Relaxed structures from a DFT study of these cases:
- WF6 adsorbed on a full inhibitor layer of acetic acid (bound by AcOH + NH2* → C2H3O2* + NH3; 4.3 per nm²) on amorphous Si3N4 with 4.3 NH2 and 4.3 NH per nm²
- the reaction WF6 → WF5* + F* at a full inhibitor layer of acetic acid (bound by AcOH + NH2* → C2H3O2* + NH3; 4.3 per nm²) on amorphous Si3N4 with 4.3 NH2 and 4.3 NH per nm²
- the reaction N-H* + WF6 → N-WF5* + HF at a full inhibitor layer of acetic acid (bound by AcOH + NH2* → C2H3O2* + NH3; 4.3 per nm²) on amorphous Si3N4 with 4.3 NH2 and 4.3 NH per nm²
- the reaction [C2H3O2]* + WF6 → F* + [C2H3O2]WF5 at a full inhibitor layer of acetic acid (bound by AcOH + NH2* → C2H3O2* + NH3; 4.3 per nm²) on amorphous Si3N4 with 4.3 NH2 and 4.3 NH per nm²
- WF6 adsorbed on a full inhibitor layer of acetic acid (bound by AcOH + NH2* → C2H3O2* + NH3; 4.3 per nm²), less one molecule per cell, on amorphous Si3N4 with 4.3 NH2 and 4.3 NH per nm²
- the reaction WF6 → WF5* + F* at a full inhibitor layer of acetic acid (bound by AcOH + NH2* → C2H3O2* + NH3; 4.3 per nm²), less one molecule per cell, on amorphous Si3N4 with 4.3 NH2 and 4.3 NH per nm²
- the reaction N-H* + WF6 → N-WF5* + HF at a full inhibitor layer of acetic acid (bound by AcOH + NH2* → C2H3O2* + NH3; 4.3 per nm²), less one molecule per cell, on amorphous Si3N4 with 4.3 NH2 and 4.3 NH per nm²
- the reaction [C2H3O2]* + WF6 → F* + [C2H3O2]WF5 at a full inhibitor layer of acetic acid (bound by AcOH + NH2* → C2H3O2* + NH3; 4.3 per nm²), less one molecule per cell, on amorphous Si3N4 with 4.3 NH2 and 4.3 NH per nm²

They can include metastable forms and reference structures, such as a clean host or a free molecule. Learned potentials proposed many of the starting structures, and made any amorphous part.

A slab (C10F6H33N41O10Si31W), relaxed in r2SCAN+rVV10 with the first 39 atoms held:
132
Lattice="10.7284 0 0 0.5929 10.8538 0 0 0 27.5" pbc="T T F"
H 2.188 4.547 6
H 5.754 2.33 6.18
H 10.494 4.261 6.169
H 3.997 7.335 6.398
H 6.981 8.052 6.417
H 3.483 2.948 6.589
H 6.258 10.457 6.727
H 5.228 4.859 6.786
Si 1.007 4.577 6.898
H 1.956 8.568 7.009
H 10.335 1.802 7.178
N 3.734 6.919 7.282
Si 5.192 1.868 7.478
N 3.711 2.662 7.536
N 8.811 6.255 7.483
H 2.967 10.382 7.474
N 5.474 0.144 7.553
H 8.732 0.884 7.605
H 11.187 8.916 7.608
N 0.959 6.191 7.706
Si 7.428 7.49 7.714
N 8.138 0.096 7.828
Si 4.791 5.75 7.882
Si 2.231 7.385 7.867
N 10.335 8.554 8.019
N 1.193 3.546 8.275
Si 10.277 6.88 8.401
N 3.258 10.443 8.433
Si 10.619 2.415 8.501
N 6.178 6.616 8.522
Si 6.697 0.455 8.707
N 6.376 2.136 8.839
Si 2.889 3.427 8.774
Si 9.291 9.658 8.783
Si 8.696 4.95 8.914
N 7.897 8.588 8.904
N 9.094 3.269 8.985
N 3.942 4.813 9.137
N 2.371 7.853 9.543
Si 2.263 0.793 9.617
N 0.54 1.145 9.572
Si 3.482 9.26 9.635
Si 7.488 3.038 9.84
N 9.794 5.963 9.791
N 7.271 4.747 9.884
N 3.085 2.262 9.987
N 4.978 8.629 10.002
Si 6.63 8.926 10.027
Si 6.419 6.203 10.215
N 7.109 10.532 10.342
N 9.648 10.514 10.307
Si 3.937 5.083 10.832
N 3.412 10.557 10.812
Si 10.517 0.266 10.898
Si 1.977 7.061 11.099
N 7.022 7.604 11.099
N 5.011 6.287 11.241
N 2.303 5.33 11.272
N 7.764 2.498 11.478
Si 10.029 5.746 11.454
Si 8.432 10.297 11.504
Si 3.67 2.451 11.602
N 4.668 3.79 11.634
Si 4.722 7.946 11.631
N 0.96 9.693 11.628
N 0.392 7.041 11.741
N 10.506 4.104 11.82
N 3.045 7.997 12.131
N 4.745 1.255 12.159
N 10.457 1.362 12.278
Si 9.411 2.761 12.272
Si 1.439 4.228 12.323
N 8.99 8.832 12.342
Si 4.369 10.712 12.27
Si 10.662 8.552 12.424
Si 6.439 1.707 12.513
N 2.213 2.694 12.538
N 8.713 6.009 12.516
Si 7.949 7.501 12.507
H 4.905 4.094 12.577
N 5.225 9.28 12.625
Si 2.15 9.36 12.841
N 7.311 0.296 12.857
Si 1.271 1.396 13.19
H 8.584 5.388 13.308
H 5.929 9.31 13.346
N 2.923 10.847 13.316
H 7.696 0.138 13.78
O 9.05 3.196 13.833
O 6.257 2.673 13.868
O 1.328 4.919 13.871
O 7.056 7.691 13.904
N 0.895 8.745 13.873
O 3.547 5.109 14.134
H 1.044 7.965 14.496
C 2.424 5.229 14.575
O 0.772 1.744 14.721
C 6.553 6.796 14.791
H 4.522 7.318 14.809
O 5.379 0.957 15.04
C 5.683 2.125 14.983
O 7.038 5.705 14.953
C 8.954 2.649 15.064
O 8.588 1.52 15.271
C 5.363 7.344 15.507
F 9.686 7.066 15.594
F 9.129 9.57 15.646
H 4.901 3.955 15.689
C 1.533 1.838 15.847
H 5.529 8.382 15.794
H 10.36 3.969 15.928
C 2.13 5.78 15.938
O 2.299 2.748 16.024
H 8.695 4.515 16.035
H 2.414 6.835 15.965
C 5.495 3.123 16.071
C 9.338 3.637 16.118
H 1.081 5.68 16.202
H 2.123 10.644 16.32
H 6.463 3.534 16.358
H 5.13 6.724 16.368
H 2.748 5.254 16.664
C 1.247 0.729 16.8
F 0.606 8.646 16.843
H 5.001 2.652 16.914
W 9.524 8.332 16.927
H 0.171 0.678 16.978
H 9.254 3.191 17.106
F 7.735 7.961 17.141
H 1.793 0.864 17.729
F 9.858 7.009 18.17
F 9.416 9.612 18.24

A slab (C10F6H33N41O10Si31W), relaxed in r2SCAN+rVV10 with the first 39 atoms held:
132
Lattice="10.7284 0 0 0.5929 10.8538 0 0 0 27.5" pbc="T T F"
H 2.188 4.547 6
H 5.754 2.33 6.18
H 10.494 4.261 6.169
H 3.997 7.335 6.398
H 6.981 8.052 6.417
H 3.483 2.948 6.589
H 6.258 10.457 6.727
H 5.228 4.859 6.786
Si 1.007 4.577 6.898
H 1.956 8.568 7.009
H 10.335 1.802 7.178
N 3.734 6.919 7.282
Si 5.192 1.868 7.478
N 3.711 2.662 7.536
N 8.811 6.255 7.483
H 2.967 10.382 7.474
N 5.474 0.144 7.553
H 8.732 0.884 7.605
H 11.187 8.916 7.608
N 0.959 6.191 7.706
Si 7.428 7.49 7.714
N 8.138 0.096 7.828
Si 4.791 5.75 7.882
Si 2.231 7.385 7.867
N 10.335 8.554 8.019
N 1.193 3.546 8.275
Si 10.277 6.88 8.401
N 3.258 10.443 8.433
Si 10.619 2.415 8.501
N 6.178 6.616 8.522
Si 6.697 0.455 8.707
N 6.376 2.136 8.839
Si 2.889 3.427 8.774
Si 9.291 9.658 8.783
Si 8.696 4.95 8.914
N 7.897 8.588 8.904
N 9.094 3.269 8.985
N 3.942 4.813 9.137
N 2.371 7.853 9.543
Si 2.26 0.793 9.618
N 0.536 1.144 9.577
Si 3.485 9.259 9.635
Si 7.494 3.038 9.838
N 9.796 5.961 9.789
N 7.268 4.743 9.878
N 3.081 2.263 9.99
N 4.977 8.627 10.015
Si 6.632 8.918 10.031
Si 6.419 6.199 10.213
N 7.103 10.529 10.342
N 9.642 10.51 10.317
Si 3.931 5.092 10.829
N 3.42 10.558 10.807
Si 10.515 0.261 10.905
Si 1.967 7.068 11.103
N 7.046 7.587 11.081
N 5.011 6.289 11.238
N 2.299 5.336 11.272
Si 10.03 5.748 11.45
N 7.776 2.504 11.477
Si 8.419 10.295 11.514
Si 3.665 2.457 11.604
N 4.659 3.798 11.635
Si 4.707 7.94 11.641
N 0.961 9.685 11.625
N 11.112 7.049 11.748
N 10.51 4.104 11.815
N 3.035 7.996 12.14
N 4.747 1.266 12.166
N 10.467 1.36 12.293
Si 9.421 2.764 12.276
Si 1.439 4.232 12.324
Si 4.382 10.711 12.256
Si 10.648 8.561 12.437
N 8.972 8.833 12.367
Si 6.442 1.719 12.499
N 8.706 5.99 12.508
Si 7.94 7.485 12.502
N 2.217 2.7 12.55
H 4.898 4.108 12.574
N 5.25 9.283 12.605
Si 2.144 9.361 12.848
N 7.291 0.301 12.86
Si 1.283 1.391 13.201
N 2.939 10.841 13.304
H 8.742 5.475 13.382
H 5.818 9.249 13.437
H 7.745 0.205 13.761
O 6.288 2.732 13.831
O 6.944 7.559 13.848
O 9.091 3.182 13.857
O 1.302 4.952 13.854
N 0.874 8.79 13.881
O 3.504 5.216 14.174
C 2.36 5.353 14.561
H 0.967 8.099 14.61
O 0.861 1.754 14.751
C 5.704 2.285 14.978
C 9.015 2.541 15.043
C 7.028 6.92 15.033
O 5.339 1.142 15.119
O 8.66 1.393 15.156
O 7.986 6.258 15.354
H 4.985 6.55 15.36
H 4.755 4.029 15.654
C 1.699 1.848 15.83
C 5.791 7.112 15.846
F 7.822 9.842 15.766
C 2.004 5.998 15.866
H 5.499 8.164 15.853
H 3.096 10.77 15.904
C 5.562 3.372 15.988
H 10.425 3.77 16.021
H 6.472 3.972 16.041
H 0.931 6.148 15.97
H 2.538 6.946 15.958
O 2.175 2.906 16.147
C 9.399 3.433 16.177
H 8.775 4.327 16.18
C 1.893 0.556 16.547
H 0.933 0.057 16.684
H 2.349 5.342 16.666
H 5.941 6.747 16.858
H 5.309 2.95 16.956
H 9.313 2.896 17.118
F 9.835 10.32 17.367
H 2.4 0.721 17.494
F 7.157 1.048 17.529
W 8.024 10.09 17.573
F 8.273 8.271 17.752
F 6.211 9.84 17.793
F 8.224 10.203 19.403

A slab (C10F6H33N41O10Si31W), relaxed in r2SCAN+rVV10 with the first 39 atoms held:
132
Lattice="10.7284 0 0 0.5929 10.8538 0 0 0 27.5" pbc="T T F"
H 2.188 4.547 6
H 5.754 2.33 6.18
H 10.494 4.261 6.169
H 3.997 7.335 6.398
H 6.981 8.052 6.417
H 3.483 2.948 6.589
H 6.258 10.457 6.727
H 5.228 4.859 6.786
Si 1.007 4.577 6.898
H 1.956 8.568 7.009
H 10.335 1.802 7.178
N 3.734 6.919 7.282
Si 5.192 1.868 7.478
N 3.711 2.662 7.536
N 8.811 6.255 7.483
H 2.967 10.382 7.474
N 5.474 0.144 7.553
H 8.732 0.884 7.605
H 11.187 8.916 7.608
N 0.959 6.191 7.706
Si 7.428 7.49 7.714
N 8.138 0.096 7.828
Si 4.791 5.75 7.882
Si 2.231 7.385 7.867
N 10.335 8.554 8.019
N 1.193 3.546 8.275
Si 10.277 6.88 8.401
N 3.258 10.443 8.433
Si 10.619 2.415 8.501
N 6.178 6.616 8.522
Si 6.697 0.455 8.707
N 6.376 2.136 8.839
Si 2.889 3.427 8.774
Si 9.291 9.658 8.783
Si 8.696 4.95 8.914
N 7.897 8.588 8.904
N 9.094 3.269 8.985
N 3.942 4.813 9.137
N 2.371 7.853 9.543
Si 2.259 0.794 9.618
N 0.535 1.145 9.58
Si 3.486 9.259 9.633
Si 7.493 3.037 9.837
N 9.796 5.963 9.789
N 7.269 4.742 9.878
N 3.08 2.265 9.992
N 4.978 8.628 10.019
Si 6.634 8.917 10.033
Si 6.419 6.198 10.212
N 7.104 10.528 10.342
N 9.644 10.507 10.318
Si 3.932 5.091 10.83
N 3.42 10.558 10.805
Si 10.514 0.263 10.911
Si 1.967 7.068 11.105
N 7.052 7.583 11.078
N 5.012 6.289 11.238
N 2.301 5.336 11.277
Si 10.033 5.748 11.448
N 7.774 2.503 11.477
Si 8.421 10.292 11.514
Si 3.665 2.457 11.607
N 4.657 3.799 11.64
Si 4.704 7.939 11.642
N 0.958 9.686 11.632
N 10.515 4.103 11.804
N 0.384 7.05 11.753
N 3.034 7.993 12.145
N 4.748 1.266 12.167
N 10.466 1.362 12.301
Si 9.423 2.77 12.275
Si 1.439 4.231 12.326
Si 4.383 10.71 12.251
Si 10.647 8.56 12.445
N 8.97 8.831 12.373
Si 6.446 1.717 12.499
N 8.706 5.986 12.507
Si 7.938 7.482 12.502
N 2.217 2.698 12.558
H 4.899 4.109 12.579
N 5.259 9.283 12.598
N 7.305 0.308 12.857
Si 2.145 9.361 12.85
Si 1.284 1.387 13.208
N 2.942 10.84 13.3
H 8.769 5.471 13.378
H 5.755 9.226 13.474
H 7.693 0.152 13.777
O 6.28 2.721 13.84
O 9.095 3.234 13.843
O 6.917 7.525 13.835
O 1.295 4.95 13.854
N 0.875 8.794 13.889
O 3.492 5.196 14.226
C 2.34 5.351 14.584
H 0.964 8.103 14.619
O 0.868 1.766 14.76
C 5.736 2.223 14.983
C 8.966 2.637 15.048
O 5.42 1.062 15.1
C 7.123 7.015 15.066
O 8.573 1.504 15.182
H 5.084 6.547 15.389
O 8.189 6.562 15.411
F 8.605 9.632 15.542
H 4.844 4.009 15.667
C 1.689 1.828 15.852
C 1.948 5.997 15.876
H 0.894 6.265 15.895
C 5.887 7.086 15.901
H 3.245 0.424 15.987
C 5.568 3.274 16.027
H 5.577 8.13 15.994
H 2.227 10.537 16.007
H 10.415 3.762 16.079
H 8.829 4.507 16.069
H 2.578 6.868 16.059
C 9.346 3.552 16.161
H 6.513 3.796 16.186
C 2.221 0.526 16.358
O 1.921 2.893 16.364
H 2.131 5.271 16.67
H 6.07 6.668 16.886
F 10.292 8.254 16.943
F 10.614 10.806 16.918
H 5.216 2.826 16.952
H 9.134 3.081 17.119
W 9.196 9.701 17.28
H 2.254 0.566 17.445
F 7.531 0.293 17.639
F 7.823 8.565 17.762
F 9.727 9.657 19.046

A slab (C10H33N41O10Si31), relaxed in r2SCAN+rVV10 with the first 39 atoms held:
125
Lattice="10.7284 0 0 0.5929 10.8538 0 0 0 25" pbc="T T F"
H 2.188 4.547 6
H 5.754 2.33 6.18
H 10.494 4.261 6.169
H 3.997 7.335 6.398
H 6.981 8.052 6.418
H 3.483 2.948 6.589
H 6.258 10.457 6.727
H 5.228 4.859 6.786
Si 1.007 4.577 6.898
H 1.956 8.568 7.009
H 10.335 1.802 7.179
N 3.734 6.919 7.282
Si 5.192 1.868 7.478
N 3.711 2.662 7.536
N 8.811 6.255 7.483
H 2.967 10.382 7.474
N 5.474 0.144 7.553
H 8.732 0.884 7.606
H 11.187 8.916 7.608
N 0.959 6.191 7.706
Si 7.428 7.49 7.714
N 8.138 0.096 7.828
Si 4.791 5.75 7.882
Si 2.231 7.385 7.867
N 10.335 8.554 8.019
N 1.193 3.546 8.275
Si 10.277 6.88 8.401
N 3.258 10.443 8.433
Si 10.619 2.415 8.501
N 6.178 6.616 8.522
Si 6.697 0.455 8.707
N 6.376 2.136 8.839
Si 2.889 3.427 8.774
Si 9.291 9.658 8.783
Si 8.696 4.95 8.914
N 7.897 8.588 8.904
N 9.094 3.269 8.985
N 3.942 4.813 9.137
N 2.371 7.853 9.543
Si 2.261 0.794 9.617
N 0.538 1.145 9.575
Si 3.484 9.259 9.635
Si 7.493 3.037 9.839
N 9.796 5.962 9.79
N 7.269 4.744 9.88
N 3.081 2.264 9.989
N 4.978 8.627 10.013
Si 6.632 8.919 10.031
Si 6.418 6.2 10.214
N 7.104 10.529 10.342
N 9.642 10.514 10.315
Si 3.932 5.09 10.83
N 3.42 10.559 10.808
Si 10.516 0.263 10.902
Si 1.969 7.067 11.102
N 7.04 7.59 11.087
N 5.01 6.288 11.239
N 2.299 5.335 11.272
N 7.775 2.505 11.48
Si 10.031 5.747 11.452
Si 8.42 10.299 11.512
Si 3.668 2.456 11.602
N 4.66 3.798 11.633
Si 4.71 7.941 11.639
N 0.964 9.687 11.619
N 0.386 7.048 11.747
N 10.51 4.104 11.823
N 3.037 7.997 12.137
N 4.749 1.264 12.157
N 10.468 1.359 12.289
Si 9.42 2.763 12.28
Si 1.441 4.232 12.326
Si 4.382 10.711 12.256
Si 10.653 8.562 12.431
N 8.977 8.835 12.355
Si 6.442 1.717 12.5
N 2.219 2.701 12.55
N 8.709 5.996 12.512
Si 7.944 7.491 12.502
H 4.907 4.103 12.571
N 5.247 9.281 12.606
Si 2.146 9.363 12.843
N 7.289 0.297 12.864
Si 1.285 1.392 13.196
N 2.938 10.843 13.304
H 8.717 5.465 13.377
H 5.823 9.251 13.433
H 7.767 0.233 13.757
O 6.283 2.723 13.834
O 9.085 3.165 13.862
O 1.309 4.947 13.859
O 6.981 7.595 13.869
N 0.875 8.791 13.875
O 3.511 5.236 14.168
C 2.368 5.353 14.563
H 0.969 8.094 14.598
O 0.852 1.762 14.742
C 5.671 2.268 14.967
C 6.979 6.894 15.022
O 5.28 1.132 15.084
C 9.005 2.522 15.05
O 8.631 1.382 15.169
O 7.848 6.109 15.316
H 4.895 6.859 15.303
H 4.8 4.063 15.636
C 1.67 1.836 15.834
C 5.776 7.208 15.849
C 2.012 5.98 15.877
C 5.539 3.342 15.993
H 10.409 3.792 15.998
H 0.938 6.104 15.995
H 2.522 6.94 15.968
H 5.686 8.288 15.983
H 3.081 10.772 15.971
H 6.482 3.877 16.108
O 2.178 2.877 16.156
C 9.404 3.409 16.182
H 8.742 4.274 16.223
H 0.848 0.025 16.599
C 1.808 0.54 16.559
H 2.384 5.327 16.667
H 5.836 6.706 16.81
H 5.205 2.914 16.933
H 9.37 2.853 17.115
H 2.224 0.702 17.549

A slab (C10H33N41O10Si31), relaxed in r2SCAN+rVV10 with the first 39 atoms held:
125
Lattice="10.7284 0 0 0.5929 10.8538 0 0 0 25" pbc="T T F"
H 2.188 4.547 6
H 5.754 2.33 6.18
H 10.494 4.261 6.169
H 3.997 7.335 6.398
H 6.981 8.052 6.418
H 3.483 2.948 6.589
H 6.258 10.457 6.727
H 5.228 4.859 6.786
Si 1.007 4.577 6.898
H 1.956 8.568 7.009
H 10.335 1.802 7.179
N 3.734 6.919 7.282
Si 5.192 1.868 7.478
N 3.711 2.662 7.536
N 8.811 6.255 7.483
H 2.967 10.382 7.474
N 5.474 0.144 7.553
H 8.732 0.884 7.606
H 11.187 8.916 7.608
N 0.959 6.191 7.706
Si 7.428 7.49 7.714
N 8.138 0.096 7.828
Si 4.791 5.75 7.882
Si 2.231 7.385 7.867
N 10.335 8.554 8.019
N 1.193 3.546 8.275
Si 10.277 6.88 8.401
N 3.258 10.443 8.433
Si 10.619 2.415 8.501
N 6.178 6.616 8.522
Si 6.697 0.455 8.707
N 6.376 2.136 8.839
Si 2.889 3.427 8.774
Si 9.291 9.658 8.783
Si 8.696 4.95 8.914
N 7.897 8.588 8.904
N 9.094 3.269 8.985
N 3.942 4.813 9.137
N 2.371 7.853 9.543
Si 2.261 0.793 9.617
N 0.538 1.143 9.572
Si 3.485 9.26 9.635
Si 7.493 3.038 9.838
N 9.795 5.962 9.791
N 7.269 4.744 9.88
N 3.081 2.263 9.989
N 4.978 8.629 10.014
Si 6.633 8.919 10.032
Si 6.419 6.2 10.213
N 7.105 10.529 10.344
N 9.643 10.508 10.315
Si 3.932 5.091 10.829
N 3.417 10.559 10.81
Si 10.515 0.26 10.9
Si 1.968 7.067 11.102
N 7.045 7.589 11.084
N 5.011 6.29 11.238
N 2.298 5.335 11.272
N 7.774 2.502 11.475
Si 10.029 5.747 11.452
Si 8.422 10.297 11.515
Si 3.668 2.455 11.603
N 4.659 3.798 11.634
Si 4.707 7.941 11.639
N 0.961 9.686 11.626
N 0.385 7.046 11.749
N 10.507 4.104 11.818
N 3.036 7.996 12.137
N 4.749 1.264 12.163
N 10.465 1.36 12.281
Si 9.417 2.761 12.275
Si 1.438 4.229 12.321
Si 4.381 10.712 12.26
Si 10.653 8.559 12.437
N 8.977 8.833 12.364
Si 6.443 1.719 12.502
N 2.216 2.698 12.546
N 8.708 5.995 12.515
Si 7.942 7.489 12.503
H 4.913 4.102 12.571
N 5.248 9.282 12.605
Si 2.147 9.362 12.845
N 7.3 0.304 12.864
Si 1.281 1.39 13.19
N 2.938 10.843 13.31
H 8.71 5.46 13.377
H 5.809 9.245 13.442
H 7.738 0.205 13.773
O 6.282 2.733 13.827
O 9.083 3.168 13.855
O 1.306 4.929 13.862
O 6.972 7.593 13.865
N 0.882 8.783 13.881
O 3.504 5.262 14.174
C 2.36 5.337 14.574
H 0.99 8.081 14.597
O 0.814 1.731 14.732
C 5.702 2.262 14.972
C 6.969 6.903 15.023
O 5.352 1.115 15.096
C 9.013 2.556 15.059
O 8.604 1.433 15.217
O 7.832 6.113 15.321
H 4.882 6.911 15.299
H 4.824 4.057 15.633
C 1.608 1.762 15.842
H 10.46 3.845 15.916
C 1.983 5.886 15.917
C 5.77 7.235 15.851
C 5.56 3.336 15.997
H 0.932 6.17 15.96
H 5.702 8.315 15.993
O 2.302 2.711 16.092
H 6.503 3.87 16.116
H 2.401 10.542 16.1
C 9.469 3.461 16.158
H 8.805 4.324 16.219
H 2.627 6.726 16.172
H 2.154 5.092 16.648
C 1.447 0.541 16.681
H 5.821 6.724 16.808
H 0.386 0.368 16.866
H 5.222 2.908 16.936
H 9.481 2.921 17.102
H 2.005 0.635 17.608

A slab (C10F6H33N41O10Si31W), relaxed in r2SCAN+rVV10 with the first 39 atoms held:
132
Lattice="10.7284 0 0 0.5929 10.8538 0 0 0 27.5" pbc="T T F"
H 2.188 4.547 6
H 5.754 2.33 6.18
H 10.494 4.261 6.169
H 3.997 7.335 6.398
H 6.981 8.052 6.417
H 3.483 2.948 6.589
H 6.258 10.457 6.727
H 5.228 4.859 6.786
Si 1.007 4.577 6.898
H 1.956 8.568 7.009
H 10.335 1.802 7.178
N 3.734 6.919 7.282
Si 5.192 1.868 7.478
N 3.711 2.662 7.536
N 8.811 6.255 7.483
H 2.967 10.382 7.474
N 5.474 0.144 7.553
H 8.732 0.884 7.605
H 11.187 8.916 7.608
N 0.959 6.191 7.706
Si 7.428 7.49 7.714
N 8.138 0.096 7.828
Si 4.791 5.75 7.882
Si 2.231 7.385 7.867
N 10.335 8.554 8.019
N 1.193 3.546 8.275
Si 10.277 6.88 8.401
N 3.258 10.443 8.433
Si 10.619 2.415 8.501
N 6.178 6.616 8.522
Si 6.697 0.455 8.707
N 6.376 2.136 8.839
Si 2.889 3.427 8.774
Si 9.291 9.658 8.783
Si 8.696 4.95 8.914
N 7.897 8.588 8.904
N 9.094 3.269 8.985
N 3.942 4.813 9.137
N 2.371 7.853 9.543
Si 2.274 0.798 9.618
N 0.553 1.155 9.569
Si 3.483 9.263 9.637
Si 7.488 3.035 9.844
N 9.8 5.963 9.793
N 7.271 4.744 9.886
N 3.104 2.26 9.983
N 4.976 8.642 10.03
Si 6.634 8.918 10.036
Si 6.414 6.199 10.218
N 7.109 10.53 10.332
N 9.652 10.544 10.295
Si 3.935 5.075 10.833
N 3.415 10.559 10.819
Si 10.521 0.289 10.886
Si 1.978 7.04 11.09
N 7.018 7.59 11.096
N 4.996 6.289 11.233
N 2.292 5.314 11.264
N 7.764 2.48 11.475
Si 10.019 5.737 11.461
Si 8.431 10.328 11.488
Si 3.688 2.441 11.603
N 4.672 3.788 11.636
Si 4.707 7.94 11.645
N 0.966 9.685 11.577
N 10.504 4.098 11.825
N 0.399 7.035 11.751
N 3.019 7.983 12.131
N 4.757 1.247 12.171
N 10.474 1.352 12.285
Si 9.406 2.743 12.289
Si 1.435 4.201 12.309
Si 10.632 8.562 12.317
N 8.981 8.835 12.267
Si 4.389 10.702 12.277
Si 6.457 1.7 12.544
N 2.217 2.675 12.515
N 8.709 6.021 12.511
Si 7.929 7.511 12.515
H 4.96 4.089 12.565
N 5.264 9.27 12.621
Si 2.159 9.363 12.787
N 7.399 0.337 12.865
Si 1.287 1.391 13.204
H 8.539 5.367 13.267
N 2.913 10.82 13.315
H 5.485 9.122 13.601
O 9.03 3.218 13.82
H 8.065 10.762 13.778
O 6.252 2.673 13.887
O 1.371 4.784 13.917
N 0.844 8.771 13.855
O 3.527 5.333 14.024
O 7.189 7.761 13.976
H 4.179 6.61 14.548
C 2.455 5.134 14.591
O 0.749 1.772 14.73
O 6.816 5.684 14.723
F 4.45 7.493 14.835
O 5.528 0.867 15.021
C 5.768 2.049 15.011
C 6.949 6.86 14.962
C 8.896 2.752 15.091
F 10.19 6.963 15.237
F 9.274 9.416 15.219
O 8.62 1.615 15.356
O 2.781 2.131 15.596
W 10.923 8.656 15.613
C 1.598 1.966 15.766
H 10.028 4.385 15.845
H 5.445 3.991 15.85
H 8.29 4.587 15.925
C 9.096 3.864 16.067
C 2.308 5.226 16.068
C 5.633 2.97 16.174
F 1.802 7.979 16.244
F 0.796 10.308 16.186
C 6.928 7.48 16.316
H 6.55 8.499 16.277
H 1.278 5.393 16.372
H 2.663 4.271 16.463
H 2.954 6.01 16.453
H 6.581 2.953 16.716
H 7.955 7.517 16.69
H 4.851 2.593 16.825
H 6.33 6.868 16.986
H 10.629 1.658 17.057
C 0.929 1.998 17.105
H 9.087 3.486 17.085
F 10.255 8.322 17.361
H 0.971 3.019 17.488
H 1.502 1.369 17.785

A slab (C10F5H32N41O10Si31W), relaxed in r2SCAN+rVV10 with the first 39 atoms held:
130
Lattice="10.7284 0 0 0.5929 10.8538 0 0 0 27.5" pbc="T T F"
H 2.188 4.547 6
H 5.754 2.33 6.18
H 10.494 4.261 6.169
H 3.997 7.335 6.398
H 6.981 8.052 6.417
H 3.483 2.948 6.589
H 6.258 10.457 6.727
H 5.228 4.859 6.786
Si 1.007 4.577 6.898
H 1.956 8.568 7.009
H 10.335 1.802 7.178
N 3.734 6.919 7.282
Si 5.192 1.868 7.478
N 3.711 2.662 7.536
N 8.811 6.255 7.483
H 2.967 10.382 7.474
N 5.474 0.144 7.553
H 8.732 0.884 7.605
H 11.187 8.916 7.608
N 0.959 6.191 7.706
Si 7.428 7.49 7.714
N 8.138 0.096 7.828
Si 4.791 5.75 7.882
Si 2.231 7.385 7.867
N 10.335 8.554 8.019
N 1.193 3.546 8.275
Si 10.277 6.88 8.401
N 3.258 10.443 8.433
Si 10.619 2.415 8.501
N 6.178 6.616 8.522
Si 6.697 0.455 8.707
N 6.376 2.136 8.839
Si 2.889 3.427 8.774
Si 9.291 9.658 8.783
Si 8.696 4.95 8.914
N 7.897 8.588 8.904
N 9.094 3.269 8.985
N 3.942 4.813 9.137
N 2.371 7.853 9.543
Si 2.268 0.795 9.62
N 0.546 1.152 9.569
Si 3.483 9.26 9.633
Si 7.489 3.035 9.844
N 9.799 5.962 9.795
N 7.27 4.744 9.882
N 3.097 2.257 9.984
N 4.974 8.631 10.013
Si 6.629 8.921 10.029
Si 6.415 6.198 10.214
N 7.102 10.531 10.334
N 9.642 10.534 10.303
Si 3.936 5.075 10.834
N 3.412 10.553 10.818
Si 10.511 0.292 10.888
Si 1.981 7.041 11.091
N 7.019 7.595 11.091
N 5.003 6.285 11.233
N 2.297 5.319 11.265
N 7.768 2.49 11.478
Si 10.026 5.736 11.463
Si 8.419 10.321 11.496
Si 3.678 2.444 11.606
N 4.672 3.785 11.633
Si 4.716 7.937 11.636
N 0.959 9.686 11.568
N 0.396 7.042 11.745
N 10.517 4.107 11.846
N 3.028 7.987 12.128
N 4.751 1.251 12.176
N 10.467 1.354 12.288
Si 9.412 2.755 12.296
Si 1.452 4.222 12.344
Si 10.627 8.565 12.321
N 8.97 8.836 12.306
Si 4.379 10.709 12.277
Si 6.45 1.715 12.538
N 2.214 2.677 12.524
N 8.707 6.013 12.511
Si 7.928 7.497 12.507
H 4.921 4.091 12.573
N 5.239 9.275 12.616
Si 2.158 9.368 12.767
N 7.356 0.324 12.861
Si 1.283 1.394 13.208
H 8.586 5.405 13.315
N 2.906 10.822 13.308
H 5.775 9.226 13.47
H 7.56 0.007 13.799
O 9.044 3.204 13.835
N 0.851 8.771 13.836
O 6.256 2.694 13.873
O 1.436 4.831 13.92
O 7.042 7.7 13.899
O 3.645 5.224 14.051
C 2.572 5.095 14.601
O 0.757 1.736 14.748
O 7.042 5.679 14.881
C 6.671 6.824 14.871
C 5.769 2.093 15.01
O 5.558 0.908 15.054
C 8.93 2.704 15.096
F 10.431 6.783 15.201
O 8.596 1.576 15.331
H 4.797 7.653 15.39
F 9.351 9.085 15.457
O 2.811 2.036 15.589
W 11.101 8.48 15.625
H 4.993 3.914 15.746
C 1.631 1.877 15.778
H 10.261 4.13 15.913
C 5.765 7.465 15.866
F 2.155 7.993 15.929
H 8.584 4.61 15.952
C 5.576 3.07 16.114
C 9.251 3.761 16.1
C 2.396 5.158 16.083
H 6.168 8.429 16.18
F 0.801 10.164 16.266
H 6.545 3.47 16.412
H 1.377 5.401 16.373
H 2.659 4.171 16.467
H 3.092 5.877 16.504
H 5.622 6.806 16.717
H 5.085 2.581 16.949
H 10.677 1.56 17.088
C 0.992 1.852 17.131
H 9.159 3.371 17.109
F 10.845 7.916 17.414
H 1.09 2.843 17.58
H 1.55 1.155 17.753
